Relaxed surfaces of CsCuTeS7 (P-1)

Miller indices refer to the conventional cell with roughly a = 7.4 Å, b = 7.4 Å, c = 24.0 Å, alpha = 96.5°, beta = 83.2°, gamma = 120.0°. A slab's termination, or an adsorbate's site, needn't be the most stable one. Unless it was free, the lattice is the bulk crystal's, which may come from another functional.

A (001) slab (4 Cs, 4 Cu, 28 S and 4 Te atoms), relaxed in r2SCAN+rVV10 with the first 24 atoms held:
40
Lattice="7.3496 0 0 3.6635 6.3947 0 0 0 39.7325" pbc="T T F"
Te 7.472 3.756 13.297
S 7.474 1.599 14.297
S 5.602 4.842 14.286
S 9.156 4.904 14.514
Cs 3.753 1.697 14.776
Cu 7.296 4.587 15.899
Cu 7.393 1.976 16.447
Cs 3.683 4.853 17.507
S 5.617 1.642 17.903
S 1.818 1.713 17.925
S 7.286 4.951 18.05
Te 7.364 2.793 19.091
Te 3.71 0.856 20.641
S 7.451 5.093 21.683
S 1.906 1.936 21.807
S 5.457 2.007 21.829
Cs 3.704 5.19 22.225
Cu 3.681 1.673 23.286
Cu 7.441 5.456 23.834
Cs 7.321 1.952 24.956
S 5.582 5.139 25.218
S 3.6 2.05 25.435
S 9.135 5.202 25.447
Te 7.265 6.288 26.435
S 8.57 3.792 8.278
S 6.826 4.377 9.173
S 3.16 0.035 9.348
S 2.579 3.402 9.767
S 3.833 5.035 9.898
S 5.775 1.23 11.007
S 3.856 0.526 11.223
S 10.743 6.13 11.577
S 3.994 3.913 28.156
S 7.218 3.123 28.51
S 5.299 2.419 28.726
S 3.554 5.008 29.835
S 1.145 0.247 29.965
S 7.913 3.614 30.385
S 7.912 5.666 30.559
S 6.167 6.252 31.454
